Relaxed structures from a DFT study of an O vacancy holding one H in amorphous In-Ga-Zn oxide (In:Ga:Zn = 1:2:1)

They can include metastable forms and reference structures, such as a clean host or a free molecule. Learned potentials proposed many of the starting structures, and made any amorphous part.

A periodic cell (Ga36HIn18O98Zn18, charge -1), relaxed in HSE06:
171
Lattice="12.8074 0 0 0 12.8074 0 0 0 12.8074" pbc="T T T"
O 10.109 0.114 0.176
Ga 12.523 8.31 0.174
O 4.145 8.463 0.181
O 8.497 2.583 0.366
Ga 1.564 5.51 0.382
Zn 5.919 9.448 0.467
O 11.45 9.813 0.534
Ga 8.372 12.227 0.517
O 5.567 11.377 0.556
O 6.978 6.579 0.725
O 0.365 12.536 0.747
O 2.631 1.838 0.805
In 4.71 6.362 0.793
O 8.509 10.369 0.755
Ga 11.205 5.414 0.915
O 5.549 1.704 1.226
O 11.319 7.261 1.256
Zn 11.731 1.092 1.39
O 1.092 9.129 1.392
O 0.121 5.054 1.542
Ga 1.958 0.343 1.615
O 2.727 6.351 1.614
In 4.025 3.123 1.746
O 9.663 4.918 1.834
Ga 9.086 3.127 2.01
In 12.503 10.736 2.018
O 7.838 0.033 2.127
O 5.253 4.787 2.091
Zn 8.215 6.229 2.068
O 6.504 8.953 2.259
In 5.683 12.579 2.262
Ga 8.193 9.575 2.42
O 3.478 12.578 2.514
O 10.615 2.278 2.576
In 2.37 8.008 2.754
O 11.254 12.308 2.811
O 0.702 1.218 2.857
O 9.055 7.907 2.942
Ga 10.917 7.797 2.963
O 7.862 2.878 3.333
O 3.324 9.724 3.301
O 2.728 3.522 3.38
Zn 0.403 5.51 3.415
Zn 9.371 12.586 3.354
O 11.552 9.41 3.509
O 1.032 11.496 3.567
H 4.836 2.077 3.676
Ga 5.551 5.562 3.699
O 4.538 7.152 3.708
O 8.953 10.606 3.787
Ga 1.243 2.618 3.909
O 7.384 5.792 3.901
O 6.17 11.111 3.865
Ga 2.871 11.436 3.853
In 5.224 9.19 3.992
O 11.626 6.574 4.15
Ga 12.534 12.739 4.096
Ga 11.165 2.867 4.225
O 12.729 3.829 4.207
O 1.611 6.787 4.412
Ga 7.374 1.541 4.625
Zn 8.163 4.195 4.751
Zn 8.207 7.317 4.81
O 9.093 0.762 5.011
Ga 10.747 10.042 5.049
O 11.894 1.377 5.071
In 3.919 2.623 5.059
O 10.077 4.11 5.089
O 4.699 4.764 5.149
Zn 3.369 6.246 5.117
O 6.96 8.693 5.239
Ga 7.715 10.433 5.202
O 3.842 12.219 5.194
Zn 5.756 12.57 5.178
O 1.909 1.933 5.503
Ga 10.827 5.692 5.599
O 11.761 11.523 5.604
O 7.107 3.047 5.912
O 1.465 9.338 5.932
O 9.563 6.928 6.117
In 0.391 7.51 6.132
O 4.5 9.354 6.072
O 9.268 9.83 6.169
O 11.634 8.905 6.388
O 6.897 11.484 6.447
In 10.577 0.587 6.555
O 12.257 5.674 6.738
Ga 0.247 10.556 6.735
O 1.461 11.985 6.717
Ga 1.118 0.974 6.888
O 3.873 6.976 6.871
Zn 3.402 11.591 6.907
O 4.41 2.703 7.039
O 6.793 6.134 7.023
In 5.92 8.045 7.047
Ga 2.942 8.742 6.959
In 5.679 4.363 7.112
Ga 9.827 8.43 7.272
Zn 7.786 2.392 7.579
O 12.286 0.975 7.731
O 9.723 2.257 7.694
O 1.638 7.566 7.923
Ga 7.77 11.977 7.93
O 9.581 12.161 7.947
O 1.816 4.767 8.048
Zn 3.012 3.278 8.28
O 8.04 8.055 8.255
O 3.094 10.087 8.26
O 4.667 12.217 8.309
O 1.985 1.605 8.389
Ga 0.052 4.985 8.377
Ga 3.018 6.186 8.364
Ga 7.999 6.085 8.46
O 7.306 4.023 8.578
O 0.106 10.23 8.627
O 9.782 5.629 8.727
O 7.428 0.836 8.766
Zn 10.164 3.727 8.845
O 4.44 4.939 8.754
O 5.344 8.734 8.897
O 10.394 8.704 9.005
Ga 5.013 10.556 9.072
Zn 9.435 0.945 9.164
O 7.028 10.994 9.373
In 3.512 0.709 9.49
Zn 12.798 1.524 9.467
O 12.088 3.565 9.471
Ga 1.77 10.466 9.482
O 12.469 6.258 9.581
Ga 11.572 9.875 9.946
In 8.156 9.283 9.997
O 3.063 6.775 10.134
O 2.101 12.11 10.13
Zn 6.575 0.023 10.338
O 3.482 2.782 10.257
In 10.594 6.848 10.322
In 1.1 7.472 10.336
Ga 7.618 3.976 10.409
O 7.655 5.839 10.371
O 9.184 3.065 10.515
O 10.639 0.879 10.579
In 4.533 4.532 10.831
In 4.514 8.195 10.825
O 4.474 10.374 10.826
O 9.873 10.595 10.802
O 1.887 9.306 10.892
O 12.388 11.359 11.045
O 4.83 0.384 11.078
O 11.961 8.432 11.097
O 0.773 1.317 11.203
Ga 12.047 3.951 11.365
O 6.277 3.305 11.455
O 9.079 7.859 11.46
O 6.633 8.712 11.464
Ga 10.789 12.09 11.473
O 5.305 6.307 11.574
Ga 1.062 12.334 11.711
In 2.16 2.707 11.848
O 0.968 4.366 11.762
Ga 7.276 6.976 11.792
Ga 9.845 2.003 11.949
O 10.985 5.378 11.882
O 7.55 0.426 11.973
Ga 4.315 11.739 12.07
O 0.964 7.064 12.393
Zn 9.812 9.354 12.495
O 11.39 2.734 12.622
Ga 6.76 1.996 12.719
O 3.413 4.407 12.748
Zn 2.478 9.571 12.783
O 2.586 11.624 12.751

A periodic cell (Ga36HIn18O98Zn18, charge +1), relaxed in r2SCAN:
171
Lattice="12.8074 0 0 0 12.8074 0 0 0 12.8074" pbc="T T T"
O 2.598 11.641 0.012
Ga 12.554 8.354 0.14
O 10.139 0.158 0.167
O 4.151 8.498 0.229
O 8.528 2.63 0.342
Ga 1.577 5.534 0.346
Zn 5.968 9.482 0.424
O 11.485 9.882 0.465
Ga 8.401 12.26 0.529
O 5.583 11.413 0.561
O 2.648 1.825 0.712
O 8.561 10.397 0.736
O 0.371 12.606 0.748
In 4.732 6.428 0.824
O 6.978 6.775 0.759
Ga 11.216 5.465 0.881
O 5.596 1.736 1.169
O 11.326 7.318 1.206
Zn 11.754 1.129 1.391
O 1.11 9.174 1.388
O 0.126 5.083 1.507
Ga 1.979 0.391 1.646
In 4.096 3.153 1.557
O 2.722 6.304 1.65
O 9.69 4.978 1.821
Ga 9.147 3.179 1.981
O 5.314 4.794 2.019
Zn 8.228 6.25 2.033
In 12.495 10.79 1.998
O 7.829 0.047 2.139
In 5.648 12.673 2.212
O 6.514 9.202 2.29
Ga 8.273 9.599 2.396
O 10.701 2.36 2.555
O 3.473 12.635 2.642
In 2.402 8.046 2.719
O 11.243 12.385 2.812
O 0.761 1.239 2.911
Ga 10.931 7.812 2.932
O 9.063 7.936 2.932
O 7.879 2.961 3.265
Zn 0.443 5.59 3.358
O 3.346 9.764 3.404
Zn 9.37 12.656 3.36
O 3.298 2.846 3.46
O 11.541 9.442 3.461
O 4.588 7.172 3.575
O 0.996 11.484 3.584
Ga 5.598 5.528 3.658
O 8.962 10.641 3.805
Ga 1.538 2.585 3.919
O 7.437 5.79 3.862
O 6.085 11.316 3.937
Ga 2.81 11.453 3.945
In 5.255 9.15 3.96
Ga 11.402 2.964 4.145
O 0.221 3.841 4.124
O 11.681 6.606 4.114
Ga 12.525 12.747 4.146
O 1.662 6.823 4.393
Ga 7.225 1.69 4.519
H 6.042 12.069 4.548
Zn 8.31 4.218 4.712
Zn 8.181 7.293 4.822
O 8.814 0.72 5.004
O 10.23 4.136 5.015
Ga 10.707 10.069 4.982
O 11.888 1.431 5.103
In 4.198 1.737 5.114
O 4.715 4.849 5.099
Zn 3.414 6.272 5.068
O 6.97 8.736 5.221
Ga 7.82 10.419 5.261
O 3.702 12.311 5.385
O 1.971 1.926 5.566
Ga 10.884 5.742 5.58
O 11.584 11.594 5.554
O 7.18 3.104 5.855
O 1.502 9.387 5.954
O 9.605 6.971 6.07
In 0.463 7.534 6.12
O 4.609 9.502 6.116
O 9.303 9.84 6.217
O 11.682 8.964 6.357
Zn 5.086 11.372 6.376
O 6.981 11.526 6.434
In 10.464 0.657 6.502
O 1.105 12.086 6.486
O 12.316 5.705 6.712
Ga 0.123 10.523 6.711
Ga 0.894 1.109 6.814
O 3.88 7.118 6.8
In 5.675 4.358 6.939
O 6.86 6.132 6.908
O 4.569 2.567 6.988
Ga 2.969 8.857 7.006
In 5.968 8.014 7.095
Zn 2.852 12.119 7.249
Ga 9.831 8.411 7.272
O 9.637 2.296 7.649
Zn 7.69 2.392 7.565
O 12.181 1.179 7.776
Zn 3.021 3.146 8.017
O 1.845 4.686 7.986
O 1.69 7.587 7.976
Ga 7.817 11.997 7.971
O 9.61 12.218 7.979
O 2.306 1.226 8.067
O 7.983 8.061 8.242
O 3.009 10.288 8.216
O 4.729 12.199 8.238
Ga 0.077 4.949 8.347
Ga 3.038 6.167 8.277
Ga 7.977 6.035 8.428
O 7.302 4.067 8.542
O 4.484 4.971 8.585
O 0.102 10.258 8.635
O 9.788 5.666 8.655
O 7.39 0.849 8.774
Zn 10.133 3.769 8.764
O 5.155 8.733 8.866
O 10.372 8.71 8.995
Ga 4.965 10.563 9.118
Zn 9.386 1.051 9.19
O 12.032 3.576 9.447
O 7.019 10.983 9.359
O 12.472 6.228 9.547
Ga 1.739 10.478 9.548
In 3.602 0.783 9.589
Zn 12.448 1.478 9.605
Ga 11.568 9.89 9.932
In 8.186 9.293 10.001
O 3.394 2.852 10.119
O 3.089 6.599 10.133
O 2.212 12.101 10.207
In 10.592 6.855 10.289
In 1.129 7.42 10.301
Ga 7.591 3.974 10.382
O 7.693 5.843 10.372
Zn 6.632 12.781 10.372
O 10.687 0.869 10.547
O 9.15 3.003 10.452
In 4.44 4.645 10.701
In 4.443 8.193 10.846
O 9.912 10.615 10.788
O 2.059 9.224 10.851
O 4.511 10.406 10.872
O 12.455 11.38 11.037
O 4.905 0.414 11.123
O 0.783 1.328 11.117
O 12.016 8.443 11.052
Ga 12.021 4.014 11.319
O 6.23 3.327 11.416
O 6.616 8.736 11.428
O 9.091 7.881 11.458
Ga 10.839 12.082 11.501
O 5.324 6.329 11.583
O 0.944 4.443 11.696
Ga 1.096 12.386 11.736
In 2.111 2.762 11.78
Ga 7.264 6.995 11.776
Ga 9.861 2.017 11.934
O 10.946 5.417 11.856
O 7.619 0.454 11.955
Ga 4.311 11.77 12.099
O 1.025 7.12 12.388
Zn 9.839 9.342 12.494
O 11.412 2.765 12.57
Ga 6.8 2.039 12.654
O 3.376 4.426 12.685
Zn 2.485 9.597 12.791

A periodic cell (Ga36HIn18O98Zn18, charge +1), relaxed in HSE06:
171
Lattice="12.8074 0 0 0 12.8074 0 0 0 12.8074" pbc="T T T"
Ga 12.554 8.357 0.148
O 10.137 0.159 0.151
O 4.153 8.47 0.199
O 8.533 2.613 0.344
Ga 1.566 5.547 0.358
Zn 5.941 9.464 0.432
O 11.502 9.885 0.476
O 5.551 11.394 0.547
Ga 8.407 12.264 0.535
O 2.637 1.848 0.728
O 6.96 6.753 0.744
O 8.573 10.404 0.749
In 4.715 6.395 0.785
O 0.381 12.605 0.758
Ga 11.21 5.482 0.878
O 5.59 1.735 1.17
O 11.314 7.33 1.203
Zn 11.732 1.098 1.404
O 1.116 9.16 1.403
O 0.116 5.109 1.51
In 4.098 3.149 1.572
O 2.725 6.322 1.64
Ga 1.96 0.418 1.658
O 9.676 4.981 1.792
Ga 9.153 3.182 1.974
O 5.283 4.807 2.033
Zn 8.213 6.254 2.029
In 12.503 10.786 2.007
O 7.81 0.031 2.138
In 5.623 12.66 2.181
O 6.508 9.195 2.294
Ga 8.258 9.614 2.403
O 10.712 2.378 2.541
O 3.452 12.62 2.61
In 2.408 8.044 2.731
O 11.234 12.374 2.816
O 0.757 1.236 2.932
Ga 10.92 7.819 2.925
O 9.055 7.945 2.926
O 7.892 2.961 3.261
Zn 0.432 5.589 3.372
O 3.348 9.757 3.411
Zn 9.344 12.638 3.381
O 3.3 2.821 3.468
O 11.521 9.446 3.458
O 4.582 7.19 3.603
O 0.988 11.482 3.591
Ga 5.589 5.55 3.66
O 8.932 10.637 3.822
Ga 1.542 2.573 3.939
O 7.429 5.797 3.86
O 6.011 11.345 3.899
Ga 2.81 11.452 3.925
In 5.258 9.158 3.962
Ga 11.407 2.963 4.136
O 0.228 3.831 4.119
O 11.662 6.605 4.095
Ga 12.512 12.741 4.148
O 1.657 6.835 4.398
Ga 7.225 1.708 4.526
H 6.13 12.09 4.505
Zn 8.316 4.22 4.703
Zn 8.198 7.301 4.8
O 8.813 0.741 5.01
O 10.243 4.146 5
Ga 10.752 10.052 5.011
O 11.865 1.426 5.09
In 4.212 1.732 5.115
O 4.723 4.873 5.106
Zn 3.418 6.292 5.083
O 6.972 8.729 5.23
Ga 7.858 10.376 5.302
O 3.681 12.315 5.372
O 1.969 1.914 5.577
Ga 10.893 5.748 5.57
O 11.604 11.589 5.563
O 7.184 3.123 5.858
O 1.516 9.387 5.968
O 9.607 6.962 6.069
In 0.483 7.539 6.138
O 4.621 9.496 6.116
O 9.341 9.809 6.224
Zn 5.097 11.38 6.315
O 11.713 8.955 6.358
O 6.995 11.517 6.41
In 10.467 0.686 6.503
O 1.107 12.082 6.539
O 12.317 5.721 6.711
Ga 0.14 10.517 6.727
Ga 0.911 1.103 6.839
O 3.884 7.122 6.821
In 5.67 4.367 6.939
O 4.57 2.588 6.966
O 6.842 6.138 6.952
Ga 2.979 8.855 7.009
In 5.966 8.011 7.094
Zn 2.87 12.113 7.246
Ga 9.824 8.379 7.292
Zn 7.696 2.411 7.57
O 9.641 2.311 7.655
O 12.188 1.206 7.772
O 9.594 12.239 7.943
Zn 3.038 3.158 8.03
O 1.844 4.694 7.992
O 1.691 7.581 7.967
Ga 7.803 12.008 7.958
O 2.326 1.245 8.074
O 3.019 10.268 8.226
O 4.726 12.183 8.212
Ga 0.082 4.97 8.348
Ga 3.037 6.167 8.288
O 8 8.062 8.251
Ga 7.973 6.035 8.451
O 7.294 4.072 8.554
O 4.465 4.946 8.596
O 0.103 10.254 8.644
O 9.783 5.677 8.677
O 7.386 0.848 8.768
Zn 10.135 3.777 8.785
O 5.185 8.732 8.86
O 10.393 8.699 8.994
Ga 4.949 10.554 9.096
Zn 9.382 1.049 9.174
O 7.032 10.979 9.345
O 12.04 3.601 9.451
Ga 1.739 10.474 9.546
In 3.592 0.773 9.591
Zn 12.444 1.494 9.613
O 12.482 6.242 9.553
Ga 11.574 9.883 9.939
In 8.177 9.29 10.001
O 3.401 2.835 10.148
O 3.092 6.631 10.125
O 2.203 12.101 10.187
In 10.601 6.868 10.293
In 1.134 7.423 10.311
Ga 7.589 3.972 10.388
O 7.691 5.837 10.384
Zn 6.637 12.77 10.369
O 10.676 0.873 10.537
O 9.144 3.006 10.455
In 4.451 4.618 10.707
In 4.47 8.18 10.831
O 4.5 10.38 10.846
O 9.916 10.614 10.779
O 2.016 9.231 10.853
O 12.448 11.39 11.037
O 4.896 0.376 11.096
O 0.804 1.324 11.116
O 12.006 8.445 11.065
Ga 12.033 4.035 11.319
O 6.238 3.316 11.421
O 9.088 7.892 11.446
O 6.618 8.725 11.422
Ga 10.833 12.089 11.482
O 5.32 6.31 11.561
O 0.955 4.438 11.722
Ga 1.098 12.38 11.733
In 2.112 2.762 11.792
Ga 7.269 6.994 11.775
Ga 9.868 2.028 11.926
O 10.961 5.435 11.854
O 7.599 0.44 11.969
Ga 4.295 11.741 12.073
O 1.017 7.122 12.388
O 11.415 2.775 12.54
Zn 9.85 9.358 12.49
Ga 6.805 2.032 12.663
O 3.396 4.425 12.69
Zn 2.479 9.575 12.782
O 2.587 11.618 12.782

A periodic cell (Ga36HIn18O98Zn18, charge +1), relaxed in r2SCAN:
171
Lattice="12.8074 0 0 0 12.8074 0 0 0 12.8074" pbc="T T T"
Zn 2.492 9.613 0.005
Ga 12.544 8.338 0.142
O 2.607 11.663 0.063
O 10.094 0.156 0.169
O 4.162 8.537 0.245
O 8.506 2.612 0.314
Ga 1.58 5.537 0.343
Zn 5.99 9.528 0.405
O 11.455 9.849 0.482
Ga 8.35 12.252 0.544
O 2.752 1.769 0.699
O 7 6.668 0.741
O 8.532 10.392 0.727
O 5.591 11.461 0.695
O 0.367 12.593 0.751
Ga 11.23 5.441 0.885
In 4.761 6.492 0.875
O 11.35 7.288 1.228
O 5.802 1.96 1.349
Zn 11.747 1.109 1.392
O 1.099 9.174 1.382
O 0.144 5.059 1.514
Ga 2.017 0.343 1.631
In 3.99 3.234 1.594
O 2.727 6.32 1.646
O 9.699 4.947 1.824
H 6.446 2.351 2.002
Ga 9.136 3.162 1.95
O 5.296 4.789 2.029
Zn 8.257 6.251 2.041
In 12.479 10.77 2
O 7.808 0.028 2.175
O 6.545 9.079 2.22
Ga 8.28 9.559 2.387
In 5.701 12.46 2.544
O 10.659 2.323 2.553
In 2.369 8.042 2.733
O 3.489 12.612 2.691
O 11.239 12.368 2.801
O 0.765 1.222 2.878
Ga 10.942 7.799 2.947
O 9.08 7.906 2.933
O 7.766 2.888 3.159
Zn 0.434 5.572 3.37
O 3.335 9.741 3.411
Zn 9.376 12.619 3.365
O 3.241 2.865 3.488
O 4.588 7.145 3.544
O 11.559 9.426 3.479
O 0.975 11.474 3.595
Ga 5.603 5.519 3.667
O 8.975 10.622 3.772
Ga 1.479 2.556 3.938
O 7.445 5.751 3.855
In 5.282 9.101 3.913
Ga 2.775 11.417 3.965
Ga 11.355 2.948 4.141
O 0.175 3.821 4.127
O 11.678 6.586 4.131
O 6.106 11.086 4.12
Ga 12.511 12.749 4.133
O 1.655 6.803 4.403
Ga 7.203 1.594 4.522
Zn 8.265 4.143 4.652
Zn 8.169 7.24 4.87
O 8.809 0.692 5.003
O 10.178 4.127 4.985
Ga 10.703 10.072 4.986
O 11.839 1.414 5.074
In 4.121 1.733 5.135
O 4.714 4.846 5.101
Zn 3.416 6.274 5.077
O 6.973 8.675 5.225
Ga 7.745 10.435 5.195
O 3.647 12.334 5.384
O 1.927 1.864 5.564
Ga 10.863 5.718 5.585
O 11.625 11.585 5.568
O 7.161 3.038 5.813
Zn 5.212 11.399 5.935
O 1.501 9.367 5.953
O 9.606 6.952 6.102
In 0.45 7.519 6.139
O 4.595 9.504 6.112
O 9.277 9.832 6.166
O 11.679 8.964 6.373
In 10.48 0.631 6.519
O 6.993 11.41 6.554
O 1.189 12.028 6.62
O 12.3 5.678 6.714
Ga 0.142 10.505 6.735
O 3.879 7.115 6.809
Ga 0.953 1.042 6.895
In 5.68 4.358 6.938
O 6.841 6.146 6.91
O 4.563 2.578 6.966
Ga 2.986 8.867 6.99
In 5.97 8.061 7.092
Ga 9.823 8.44 7.261
Zn 3.001 12.073 7.279
Zn 7.687 2.356 7.537
O 9.639 2.283 7.636
O 12.194 1.154 7.779
O 1.841 4.686 7.985
O 1.681 7.584 7.984
Ga 7.84 11.971 8.016
O 9.634 12.21 8.009
O 2.322 1.283 8.129
Zn 3.047 3.162 8.068
O 7.989 8.07 8.237
Ga 0.074 4.936 8.35
Ga 3.03 6.167 8.27
O 3.051 10.251 8.255
Ga 7.975 6.06 8.408
O 4.709 12.268 8.357
O 7.309 4.045 8.492
O 4.464 4.941 8.582
O 9.772 5.655 8.68
O 0.118 10.222 8.663
O 7.401 0.844 8.79
Zn 10.119 3.762 8.751
O 5.204 8.754 8.906
O 10.373 8.71 8.992
Ga 4.97 10.588 9.118
Zn 9.381 1.058 9.196
O 12.018 3.564 9.445
O 7.03 10.995 9.421
Zn 12.445 1.477 9.61
O 12.474 6.211 9.559
Ga 1.758 10.467 9.554
In 3.589 0.779 9.669
Ga 11.562 9.888 9.938
In 8.163 9.281 10.006
O 3.092 6.596 10.129
O 3.397 2.866 10.166
O 2.191 12.088 10.243
Ga 7.569 3.976 10.33
O 7.618 5.843 10.332
In 10.598 6.859 10.282
In 1.131 7.425 10.293
Zn 6.559 12.773 10.349
O 9.127 3.001 10.445
O 10.683 0.872 10.556
In 4.397 4.688 10.711
O 9.898 10.602 10.794
In 4.433 8.229 10.861
O 2.108 9.214 10.864
O 4.565 10.475 10.918
O 0.769 1.324 11.139
O 12.023 8.441 11.053
O 12.426 11.376 11.056
O 4.905 0.501 11.26
Ga 12.012 4.022 11.309
O 6.208 3.329 11.376
O 9.079 7.859 11.45
O 6.615 8.725 11.454
Ga 10.804 12.076 11.507
O 5.285 6.347 11.617
O 0.933 4.433 11.696
Ga 1.07 12.375 11.747
In 2.095 2.751 11.804
Ga 7.249 6.974 11.771
Ga 9.865 2.024 11.926
O 10.941 5.42 11.862
O 7.564 0.419 11.955
Ga 4.345 11.805 12.193
O 1.021 7.113 12.382
Ga 6.799 2.026 12.54
Zn 9.814 9.336 12.486
O 11.402 2.779 12.578
O 3.322 4.421 12.708

A periodic cell (Ga36HIn18O98Zn18, charge +1), relaxed in HSE06:
171
Lattice="12.8074 0 0 0 12.8074 0 0 0 12.8074" pbc="T T T"
O 2.601 11.655 0.045
Ga 12.546 8.339 0.145
O 10.094 0.156 0.15
O 4.163 8.511 0.221
O 8.528 2.606 0.311
Ga 1.576 5.545 0.354
Zn 5.965 9.514 0.409
O 11.472 9.85 0.49
Ga 8.354 12.258 0.541
O 2.745 1.784 0.715
O 6.984 6.649 0.725
O 8.544 10.401 0.729
O 5.567 11.449 0.697
In 4.744 6.463 0.841
O 0.378 12.588 0.76
Ga 11.229 5.456 0.879
O 11.342 7.299 1.224
O 5.812 1.993 1.345
Zn 11.738 1.079 1.407
O 1.105 9.164 1.393
O 0.138 5.082 1.516
Ga 2.016 0.35 1.633
In 3.995 3.232 1.608
O 2.729 6.344 1.639
O 9.693 4.952 1.797
Ga 9.153 3.167 1.943
H 6.451 2.364 2.007
O 5.265 4.808 2.046
Zn 8.242 6.249 2.033
In 12.486 10.762 2.007
O 7.795 0.014 2.17
O 6.544 9.076 2.221
Ga 8.272 9.571 2.382
O 10.68 2.342 2.54
In 5.698 12.437 2.54
In 2.369 8.041 2.745
O 3.486 12.592 2.675
O 11.238 12.356 2.804
O 0.772 1.207 2.892
Ga 10.934 7.805 2.938
O 9.073 7.913 2.921
O 7.787 2.888 3.151
Zn 0.423 5.569 3.386
O 3.337 9.73 3.421
Zn 9.361 12.6 3.377
O 3.247 2.841 3.492
O 11.541 9.428 3.477
O 4.58 7.157 3.576
O 0.973 11.465 3.601
Ga 5.596 5.54 3.674
O 8.957 10.616 3.773
Ga 1.487 2.539 3.948
O 7.439 5.759 3.856
In 5.285 9.098 3.913
Ga 2.776 11.41 3.953
Ga 11.364 2.948 4.137
O 0.188 3.807 4.122
O 11.656 6.582 4.111
O 6.103 11.072 4.109
Ga 12.508 12.739 4.134
O 1.647 6.818 4.409
Ga 7.212 1.603 4.518
Zn 8.269 4.146 4.645
Zn 8.19 7.267 4.832
O 8.815 0.706 5.002
O 10.191 4.135 4.972
Ga 10.729 10.061 5.005
O 11.827 1.407 5.062
In 4.124 1.722 5.135
O 4.721 4.867 5.111
Zn 3.417 6.292 5.091
O 6.968 8.672 5.232
Ga 7.751 10.421 5.201
O 3.649 12.324 5.376
O 1.93 1.842 5.566
Ga 10.864 5.729 5.576
O 11.641 11.579 5.574
O 7.16 3.045 5.806
Zn 5.221 11.387 5.915
O 1.508 9.367 5.973
O 9.6 6.948 6.098
O 4.601 9.496 6.122
In 0.462 7.528 6.16
O 9.289 9.811 6.154
O 11.695 8.961 6.372
In 10.486 0.652 6.519
O 7.004 11.414 6.541
O 12.295 5.698 6.712
Ga 0.151 10.504 6.745
O 1.194 12.026 6.658
O 3.874 7.119 6.831
Ga 0.968 1.037 6.914
O 4.561 2.591 6.94
In 5.673 4.362 6.939
O 6.812 6.153 6.958
Ga 2.991 8.863 7.001
In 5.967 8.062 7.096
Ga 9.81 8.428 7.267
Zn 3.012 12.05 7.275
Zn 7.695 2.369 7.533
O 9.645 2.296 7.635
O 12.201 1.169 7.773
O 1.836 4.694 7.982
O 1.675 7.578 7.985
Ga 7.834 11.975 8.01
O 9.625 12.228 7.981
O 2.325 1.309 8.144
Zn 3.061 3.173 8.079
O 7.997 8.078 8.246
Ga 0.077 4.956 8.345
Ga 3.025 6.164 8.278
O 3.054 10.234 8.269
Ga 7.969 6.066 8.425
O 4.696 12.258 8.366
O 7.301 4.046 8.493
O 4.442 4.915 8.589
O 9.762 5.665 8.695
O 0.114 10.224 8.667
O 7.401 0.842 8.782
Zn 10.119 3.77 8.766
O 5.219 8.757 8.907
O 10.389 8.701 8.983
Ga 4.961 10.584 9.125
Zn 9.38 1.059 9.179
O 12.024 3.586 9.442
O 7.039 10.994 9.417
Zn 12.447 1.493 9.613
O 12.481 6.218 9.566
Ga 1.752 10.46 9.555
In 3.566 0.768 9.673
Ga 11.563 9.88 9.938
In 8.151 9.279 10.008
O 3.094 6.61 10.124
O 3.399 2.855 10.197
O 2.18 12.08 10.235
Ga 7.564 3.973 10.325
O 7.612 5.837 10.337
In 10.603 6.872 10.279
In 1.135 7.422 10.303
Zn 6.557 12.783 10.345
O 9.121 3.003 10.442
O 10.677 0.876 10.545
In 4.393 4.671 10.713
O 9.903 10.602 10.781
In 4.447 8.215 10.85
O 2.08 9.212 10.863
O 4.557 10.451 10.919
O 0.791 1.32 11.137
O 12.016 8.442 11.059
O 12.421 11.383 11.058
O 4.886 0.47 11.236
Ga 12.027 4.048 11.301
O 6.217 3.322 11.376
O 9.077 7.87 11.434
O 6.614 8.712 11.448
Ga 10.801 12.083 11.486
O 5.276 6.328 11.599
O 0.945 4.429 11.715
Ga 1.07 12.371 11.747
In 2.095 2.75 11.821
Ga 7.25 6.971 11.767
Ga 9.881 2.038 11.911
O 10.956 5.44 11.856
O 7.542 0.419 11.97
Ga 4.336 11.791 12.184
O 1.014 7.112 12.381
O 11.411 2.794 12.544
Zn 9.827 9.352 12.476
Ga 6.82 2.041 12.552
O 3.329 4.424 12.726
Zn 2.491 9.598 12.804
